Relaxed surfaces of ScCu2Ni3 (R3m)

Miller indices refer to the conventional cell with roughly a = 4.8 Å, c = 11.5 Å. A slab's termination, or an adsorbate's site, needn't be the most stable one. Unless it was free, the lattice is the bulk crystal's, which may come from another functional.

A (0001) slab (8 Cu, 12 Ni and 4 Sc atoms), relaxed in r2SCAN with the first 8 atoms held:
24
Lattice="4.7258 0 0 -2.3629 4.0927 0 0 0 28.9071" pbc="T T F"
Cu 0 0 11.796
Sc 2.363 1.364 12.304
Ni 0 1.372 13.737
Ni -1.175 3.407 13.737
Ni 1.175 3.407 13.737
Cu 2.363 1.364 15.17
Cu 0 2.728 15.656
Sc 0 0 16.164
Cu 0 0 7.821
Cu 2.363 1.364 7.831
Sc 0 2.728 8.527
Ni 1.184 0.684 9.862
Ni 3.541 0.684 9.862
Ni 2.363 2.725 9.862
Cu 0 2.728 11.304
Ni 2.363 0.006 17.6
Ni 1.187 2.043 17.6
Ni 3.539 2.043 17.6
Cu 0 0 19.078
Cu 2.363 1.364 19.514
Sc 0 2.728 20.042
Ni 1.167 0.674 21.402
Ni 3.559 0.674 21.402
Ni 2.363 2.746 21.402

A (0001) slab (16 Cu, 24 Ni and 8 Sc atoms), relaxed in r2SCAN with the first 22 atoms held:
48
Lattice="4.7258 0 0 0 8.1854 0 0 0 30.3403" pbc="T T F"
Cu 0 0 11.796
Cu 2.363 4.093 11.796
Sc 2.363 1.364 12.304
Sc 0 5.457 12.304
Ni 0 1.372 13.737
Ni 1.175 3.407 13.737
Ni 3.551 3.407 13.737
Ni 2.363 5.464 13.737
Ni 1.188 7.499 13.737
Ni 3.538 7.499 13.737
Cu 2.363 1.364 15.17
Cu 0 5.457 15.17
Cu 0 2.728 15.656
Cu 2.363 6.821 15.656
Sc 0 0 16.164
Sc 2.363 4.093 16.164
Ni 2.363 0.008 17.597
Ni 1.188 2.043 17.597
Ni 3.538 2.043 17.597
Ni 0 4.1 17.597
Ni 1.175 6.135 17.597
Ni 3.551 6.135 17.597
Cu 0 8.171 7.84
Cu 2.363 1.208 7.857
Cu 0 5.586 7.878
Sc 0 2.744 8.574
Sc 2.363 6.777 8.602
Ni 2.363 2.721 9.838
Ni 1.183 0.69 9.879
Ni 3.543 0.69 9.879
Ni 1.174 4.753 9.853
Ni 3.552 4.753 9.853
Ni 0 6.804 9.908
Cu 0 2.717 11.347
Cu 2.363 6.833 11.355
Cu 0 0.01 19.058
Cu 2.363 4.072 19.07
Cu 2.363 1.363 19.524
Cu 0 5.459 19.543
Sc 2.363 6.812 19.902
Sc 0 2.722 20.043
Ni 1.178 0.609 21.424
Ni 3.548 0.609 21.424
Ni 2.363 2.731 21.413
Ni 1.211 4.784 21.444
Ni 3.514 4.784 21.444
Ni 0 6.804 21.544
Cu 2.363 6.803 22.42

A (10-11) slab (8 Cu, 12 Ni and 4 Sc atoms), relaxed in r2SCAN with the first 8 atoms held:
24
Lattice="4.727 0 0 -2.3647 4.093 0 0 0 28.8869" pbc="T T F"
Sc 0.004 2.726 12.764
Ni 2.382 1.353 13.249
Cu -2.337 4.077 13.719
Ni -1.171 2.032 15.168
Cu 1.206 2.032 15.168
Ni 0.017 4.09 15.168
Sc -2.361 4.091 16.623
Ni 0.017 2.718 17.108
Cu -1.227 3.437 7.383
Ni -0.049 1.409 7.553
Ni 1.118 3.431 7.553
Sc 2.33 1.383 8.911
Ni -2.353 4.086 9.381
Cu -0.006 2.732 9.871
Ni 1.197 0.668 11.299
Cu 3.574 0.666 11.308
Ni 2.383 2.722 11.299
Cu 2.39 1.349 17.611
Ni 0.018 1.352 19.035
Cu -1.167 3.402 19.031
Ni 1.201 3.401 19.035
Sc 2.378 1.356 20.473
Ni 4.713 0.008 21.023
Cu 0.029 2.711 21.116

A (01-12) slab (20 Cu, 30 Ni and 10 Sc atoms), relaxed in r2SCAN with the first 26 atoms held:
60
Lattice="6.6842 0 0 -0.0017 6.6842 0 0 0 31.6104" pbc="T T F"
Sc 3.344 3.339 12.48
Sc 0.001 6.681 12.48
Cu 2.523 0.818 13.301
Ni 0.843 2.499 13.301
Cu 5.865 4.161 13.301
Ni 4.184 5.841 13.301
Cu 5.032 1.652 14.134
Cu 1.689 4.994 14.134
Ni 0.843 0.819 14.981
Ni 2.523 2.499 14.981
Ni 4.184 4.161 14.981
Ni 5.864 5.841 14.981
Sc 0.001 3.34 15.822
Sc 3.342 6.682 15.822
Cu 5.865 0.819 16.643
Ni 4.184 2.499 16.643
Cu 2.522 4.161 16.643
Ni 0.841 5.842 16.643
Cu 1.689 1.653 17.476
Cu 5.03 4.995 17.476
Ni 4.184 0.82 18.323
Ni 5.864 2.5 18.323
Ni 0.841 4.162 18.323
Ni 2.521 5.842 18.323
Sc 3.342 3.341 19.164
Sc 0 6.683 19.164
Cu 5.035 1.649 7.82
Ni 0.77 0.962 8.315
Ni 2.644 2.32 8.295
Ni 4.363 4.041 8.295
Ni 5.721 5.914 8.315
Sc 0.033 3.377 9.187
Sc 3.305 6.65 9.186
Cu 2.539 4.144 9.881
Ni 0.823 5.86 9.911
Cu 5.866 0.818 10.01
Ni 4.174 2.509 10.017
Cu 1.684 1.662 10.78
Cu 5.02 5 10.78
Ni 4.177 0.816 11.649
Ni 5.868 2.507 11.65
Ni 0.851 4.167 11.604
Ni 2.515 5.832 11.604
Cu 2.517 0.825 19.98
Ni 0.827 2.515 19.997
Cu 5.851 4.175 19.99
Ni 4.186 5.839 20.02
Cu 5.038 1.656 20.817
Cu 1.684 4.988 20.817
Ni 0.827 0.815 21.643
Ni 2.526 2.515 21.643
Ni 4.182 4.118 21.71
Ni 5.906 5.843 21.711
Sc 3.441 6.583 22.434
Sc 6.65 3.375 22.454
Ni 4.149 2.288 23.272
Ni 1.053 5.877 23.271
Cu 5.998 0.865 23.438
Cu 2.476 4.028 23.439
Cu 1.743 1.599 23.789

A (10-14) slab (10 Cu, 15 Ni and 5 Sc atoms), relaxed in r2SCAN with the first 12 atoms held:
30
Lattice="4.7258 0 0 0 6.6842 0 0 0 25.5518" pbc="T T F"
Ni 2.363 0.818 11.011
Cu 0 4.161 10.998
Cu 0 1.652 12.177
Sc 2.363 3.34 12.2
Ni 1.188 5.841 12.186
Ni 3.538 5.841 12.186
Cu 2.363 0.82 13.362
Ni 0 4.161 13.375
Ni 1.175 2.5 14.55
Ni 3.551 2.5 14.55
Cu 2.363 4.995 14.541
Sc 0 6.683 14.564
Sc 2.363 3.437 7.629
Ni 1.16 5.867 7.604
Ni 3.566 5.867 7.604
Cu 0 1.563 7.813
Ni 0 4.103 8.547
Cu 2.363 0.894 8.556
Ni 1.179 2.511 9.835
Ni 3.547 2.511 9.835
Cu 2.363 5.031 9.869
Sc 0 6.65 9.904
Cu 0 4.201 15.705
Ni 2.363 0.804 15.776
Sc 2.363 3.37 16.81
Cu 0 1.583 16.895
Ni 1.162 5.853 16.971
Ni 3.564 5.853 16.971
Ni 0 3.902 17.981
Cu 2.363 0.981 18.08

A (11-20) slab (20 Cu, 30 Ni and 10 Sc atoms), relaxed in r2SCAN:
60
Lattice="8.1881 0 0 2.7275 7.7175 0 0 0 26.7277" pbc="T T F"
Ni 5.809 1.412 7.646
Ni 2.335 1.502 7.613
Cu 8.14 1.374 8.444
Cu 5.389 5.212 8.607
Ni 6.773 3.333 8.717
Sc 1.366 3.845 8.719
Ni 4.103 7.242 8.68
Cu 4.123 2.864 8.806
Sc 6.806 7.664 8.755
Cu 9.571 6.889 8.878
Ni 3.339 5.314 9.686
Ni 7.522 5.307 9.7
Ni 1.971 1.455 9.854
Ni 6.186 1.454 9.888
Sc 0.019 0.04 11.043
Cu 4.056 1.479 11.033
Cu 8.159 2.921 11.005
Ni 2.686 3.392 10.973
Sc 5.464 3.881 11.019
Cu 9.516 5.345 10.985
Cu 5.417 6.775 11.037
Ni 8.13 7.239 11.017
Ni 3.411 5.332 12.118
Ni 7.466 5.309 12.127
Ni 6.103 1.448 12.25
Ni 2.028 1.492 12.215
Sc 9.534 3.876 13.345
Cu 5.423 5.338 13.341
Sc 4.076 0.017 13.383
Cu 8.153 1.479 13.387
Cu 4.048 2.917 13.366
Ni 6.791 3.388 13.368
Cu 9.506 6.776 13.361
Ni 4.06 7.247 13.36
Ni 3.373 5.306 14.478
Ni 7.486 5.351 14.513
Ni 2.008 1.45 14.601
Ni 6.141 1.473 14.61
Sc 8.195 0.022 15.709
Cu 4.058 1.486 15.743
Cu 8.147 2.916 15.691
Ni 2.672 3.381 15.711
Sc 5.476 3.899 15.684
Cu 9.514 5.337 15.695
Cu 5.429 6.78 15.723
Ni 8.144 7.251 15.755
Ni 3.455 5.313 16.84
Ni 7.429 5.314 16.874
Ni 2.064 1.448 17.027
Ni 6.069 1.455 17.042
Cu 4.114 3.03 17.849
Cu 9.581 6.722 17.922
Ni 6.834 3.383 18.047
Sc 1.348 3.806 17.973
Ni 4.042 7.192 18.011
Sc 6.824 7.704 18.009
Cu 8.119 1.354 18.121
Cu 5.41 5.233 18.283
Ni 3.079 5.271 19.082
Ni 7.793 5.361 19.114

A (01-15) slab (12 Cu, 18 Ni and 6 Sc atoms), relaxed in r2SCAN with the first 12 atoms held:
36
Lattice="4.7258 0 0 2.3629 7.8376 0 0 0 26.2219" pbc="T T F"
Sc 2.363 0.71 11.481
Ni 1.175 3.193 11.723
Ni 3.551 3.193 11.723
Cu 2.363 7.11 11.712
Cu 4.726 5.683 11.96
Ni 4.726 1.422 12.725
Sc 2.363 4.986 13.497
Cu 4.726 3.548 13.727
Ni 3.551 7.469 13.738
Ni 5.901 7.469 13.738
Cu 2.363 2.122 13.976
Ni 4.726 5.698 14.741
Sc 4.726 0.107 7.609
Ni 1.151 2.668 7.716
Ni 3.575 2.668 7.716
Cu 4.726 6.154 7.652
Cu 2.363 4.968 8.158
Ni 2.363 0.753 8.547
Sc 4.726 4.261 9.57
Ni 3.538 6.796 9.633
Ni 5.913 6.796 9.633
Cu 2.363 2.812 9.7
Cu 4.726 1.441 9.986
Ni 2.363 5.006 10.713
Sc 4.726 1.392 15.427
Cu 2.363 0 15.737
Ni 1.192 3.909 15.794
Ni 3.534 3.909 15.794
Cu 2.363 6.402 15.997
Ni 2.363 2.134 16.821
Sc 4.726 5.703 17.451
Ni 1.144 0.362 17.709
Ni 3.582 0.362 17.709
Cu 4.726 2.724 17.688
Cu 2.363 4.205 17.883
Ni 2.363 6.397 18.608

A (02-21) slab (12 Cu, 18 Ni and 6 Sc atoms), relaxed in r2SCAN with the first 12 atoms held:
36
Lattice="4.7258 0 0 -2.3629 7.8398 0 0 0 26.2344" pbc="T T F"
Cu 2.363 6.383 11.48
Sc 0 2.844 12.24
Ni 1.188 0.334 12.493
Ni 3.538 0.334 12.493
Ni 2.363 4.256 12.482
Cu 0 5.666 12.739
Cu 2.363 2.107 13.495
Sc 2.363 6.408 14.255
Ni -1.175 3.898 14.508
Ni 1.175 3.898 14.508
Ni 0 7.82 14.497
Cu 0 1.39 14.754
Cu 0 7.084 7.492
Sc 2.363 3.591 8.324
Ni 1.198 1.002 8.504
Ni 3.527 1.002 8.504
Ni 0 5.052 8.494
Cu 2.363 6.479 8.743
Cu 0 2.82 9.411
Sc 0 7.126 10.244
Ni 0 0.717 10.477
Ni -1.192 4.592 10.462
Ni 1.192 4.592 10.462
Cu 2.363 2.1 10.717
Cu 0 5.668 15.507
Sc 2.363 2.148 16.234
Ni 0 3.494 16.504
Ni -1.197 7.475 16.539
Ni 1.197 7.475 16.539
Cu 2.363 4.955 16.776
Cu 0 1.349 17.792
Sc 0 5.641 18.19
Cu 2.363 0.728 18.497
Ni 1.229 3.271 18.459
Ni 3.497 3.271 18.459
Ni 2.363 6.896 18.495

A (11-23) slab (12 Cu, 18 Ni and 6 Sc atoms), relaxed in r2SCAN with the first 12 atoms held:
36
Lattice="4.727 0 0 -2.3647 7.8371 0 0 0 26.2435" pbc="T T F"
Cu -2.337 7.829 11.481
Ni 2.382 1.415 11.746
Ni -1.171 5.336 11.734
Cu 1.206 5.336 11.735
Sc 0.004 2.848 11.999
Ni 0.017 7.127 12.748
Cu 2.39 3.554 13.496
Cu 1.206 1.061 13.75
Ni 3.556 1.061 13.75
Ni 0.017 4.978 13.761
Sc 2.366 6.411 14.015
Ni 0.017 2.852 14.763
Ni 0.047 2.266 7.74
Cu -1.151 6.052 7.677
Cu 2.332 0.651 7.753
Ni 1.131 6.003 7.796
Sc 2.311 3.589 8.103
Ni 4.712 0.036 8.549
Cu -0.033 4.271 9.461
Ni 1.17 1.761 9.721
Cu 3.56 1.758 9.706
Ni 2.385 5.73 9.718
Sc -0.013 7.098 10.028
Ni 2.38 3.566 10.734
Cu 0.033 7.116 15.481
Ni 0.016 0.679 15.786
Cu -1.175 4.648 15.76
Ni 1.17 4.65 15.791
Sc 2.397 2.131 16.004
Ni 2.367 6.432 16.851
Cu 0.041 2.826 17.456
Ni 1.367 0.341 17.658
Ni 2.366 4.221 17.751
Cu 3.721 0.475 17.923
Sc 0.04 5.724 17.931
Ni 2.3 2.187 18.615

A (10-17) slab (14 Cu, 21 Ni and 7 Sc atoms), relaxed in r2SCAN with the first 16 atoms held:
42
Lattice="4.7258 0 0 -2.3629 10.3002 0 0 0 25.4341" pbc="T T F"
Ni 1.188 5.146 11.078
Ni 3.538 5.146 11.078
Cu 0 10.289 11.07
Cu 0 7.577 11.641
Ni 0 3.238 11.849
Sc 2.363 9.214 12.051
Ni 1.175 1.352 12.612
Ni 3.551 1.352 12.612
Cu 2.363 6.494 12.603
Cu 2.363 3.783 13.175
Ni 0 9.744 13.383
Sc 0 5.42 13.585
Cu 0 2.7 14.137
Ni -1.175 7.858 14.145
Ni 1.175 7.858 14.145
Cu 2.363 10.288 14.709
Sc 0 0.116 7.708
Cu 2.363 7.426 7.992
Ni 1.206 2.473 8.087
Ni 3.52 2.473 8.087
Ni 2.363 0.608 8.785
Cu 2.363 4.849 8.811
Sc 0 6.536 9.101
Cu 0 3.855 9.472
Ni -1.183 8.96 9.485
Ni 1.183 8.96 9.485
Cu 0 1.139 10.203
Ni 2.363 7.051 10.303
Sc 2.363 2.715 10.549
Sc 2.363 1.583 15.018
Ni 2.363 5.934 14.961
Cu 0 9.218 15.653
Ni 1.172 4.064 15.766
Ni 3.554 4.064 15.766
Cu 0 6.431 16.214
Ni 0 2.107 16.47
Sc 2.363 8.143 16.547
Ni 1.186 0.255 17.182
Ni 3.539 0.255 17.182
Cu 2.363 5.482 17.275
Cu 2.363 2.549 17.358
Ni 0 8.464 17.818

A (21-31) slab (14 Cu, 21 Ni and 7 Sc atoms), relaxed in r2SCAN with the first 16 atoms held:
42
Lattice="4.727 0 0 2.3671 10.3009 0 0 0 25.4488" pbc="T T F"
Cu 2.334 0.522 10.712
Cu 1.156 2.964 11.287
Ni 3.533 2.964 11.287
Ni 4.71 8.122 11.296
Sc 4.723 5.417 11.866
Ni 4.707 1.077 12.05
Cu 2.337 7.028 12.245
Ni 2.345 4.327 12.829
Ni 3.535 9.469 12.821
Cu 5.886 9.47 12.821
Sc 2.358 1.622 13.399
Ni 4.71 7.583 13.583
Cu 4.699 3.233 13.779
Ni 4.707 0.532 14.362
Cu 3.521 5.675 14.354
Ni 5.898 5.674 14.354
Ni 4.824 2.417 7.649
Cu 3.574 0.282 8.111
Cu 2.365 8.297 8.053
Ni 2.249 5.185 8.248
Ni 1.184 0.294 8.281
Sc 2.395 2.719 8.868
Ni 4.751 8.747 8.999
Cu 4.724 4.4 9.222
Cu 3.582 6.726 9.56
Ni 5.93 6.77 9.693
Ni 4.707 1.601 9.771
Sc 2.376 9.239 10.413
Ni 2.368 4.907 10.527
Sc 2.363 8.131 14.896
Ni 2.351 3.76 15.105
Cu 4.701 9.715 15.212
Ni 3.485 1.847 15.932
Cu 1.117 1.891 15.939
Ni 4.735 6.995 15.938
Sc 4.732 4.365 16.425
Cu 2.368 5.976 16.642
Ni 7.059 10.194 16.655
Ni 3.606 8.379 17.322
Ni 2.384 3.479 17.362
Cu 6.006 8.203 17.478
Sc 2.388 0.395 17.727

A (11-26) slab (14 Cu, 21 Ni and 7 Sc atoms), relaxed in r2SCAN with the first 15 atoms held:
42
Lattice="6.6842 0 0 3.3429 7.4724 0 0 0 24.9868" pbc="T T F"
Sc 3.344 4.484 10.832
Ni 2.523 1.871 11.199
Ni 7.527 5.603 11.191
Cu 5.032 6.733 11.558
Ni 4.184 0.385 11.942
Cu 5.865 4.117 11.934
Sc 6.685 1.495 12.327
Ni 4.184 2.614 12.686
Ni 9.207 6.354 12.694
Cu 1.689 3.744 13.052
Cu 2.522 1.128 13.429
Ni 4.184 4.868 13.437
Sc 6.685 5.978 13.822
Ni 5.864 3.365 14.189
Ni 4.184 7.097 14.18
Ni 4.253 1.851 7.539
Cu 6.093 5.659 7.487
Sc 6.632 2.904 8.024
Ni 4.254 4.092 8.206
Ni 5.708 0.295 8.251
Cu 8.381 5.263 8.74
Cu 2.536 2.686 8.897
Ni 4.128 6.3 8.854
Sc 3.311 0.043 9.416
Ni 0.825 1.1 9.647
Ni 5.88 4.886 9.673
Cu 4.992 2.236 10.115
Ni 7.533 3.364 10.434
Cu 9.239 7.089 10.453
Cu 5.032 0.742 14.561
Cu 2.514 5.594 14.922
Ni 7.482 1.885 14.974
Sc 3.385 2.983 15.198
Ni 2.485 0.318 15.748
Ni 7.495 4.162 15.76
Cu 5.064 5.21 15.875
Ni 7.588 6.434 16.417
Cu 5.811 2.686 16.523
Sc 3.389 7.455 16.669
Ni 4.041 1.268 17.091
Ni 2.758 4.649 17.053
Cu 1.755 2.325 17.166

A (20-25) slab (14 Cu, 21 Ni and 7 Sc atoms), relaxed in r2SCAN with the first 16 atoms held:
42
Lattice="4.7258 0 0 -2.3629 10.3019 0 0 0 25.4454" pbc="T T F"
Ni 2.363 2.149 11.107
Ni -1.188 7.308 11.099
Ni 1.188 7.308 11.099
Sc 2.363 4.876 11.686
Cu 2.363 9.195 11.861
Cu 0 3.228 12.051
Ni 1.188 0.802 12.632
Ni 3.538 0.802 12.632
Ni 0 5.945 12.641
Sc 0 8.672 13.22
Cu 2.363 2.689 13.395
Cu 2.363 7.024 13.584
Ni 1.175 4.598 14.166
Ni 3.551 4.598 14.166
Ni 2.363 9.741 14.174
Sc 0 2.166 14.753
Cu 0 2.088 7.884
Ni 0 4.928 8.071
Ni -1.194 10.079 8.195
Ni 1.194 10.079 8.195
Cu 2.363 1.701 8.691
Sc 0 7.597 8.706
Cu 2.363 5.883 9.151
Ni 2.363 8.574 9.494
Ni 1.185 3.55 9.555
Ni 3.541 3.55 9.555
Sc 0 1.069 10.239
Cu 0 5.406 10.334
Cu 0 9.743 10.532
Cu 0 6.507 14.901
Cu 2.363 0.544 15.053
Ni 2.363 3.254 15.733
Ni -1.173 8.402 15.75
Ni 1.173 8.402 15.75
Sc 2.363 5.979 16.189
Cu 0 0.02 16.488
Cu 0 4.265 16.642
Ni 1.165 1.925 17.201
Ni 3.561 1.925 17.201
Ni 0 6.801 17.206
Sc 0 9.794 17.555
Cu 2.363 3.921 17.946
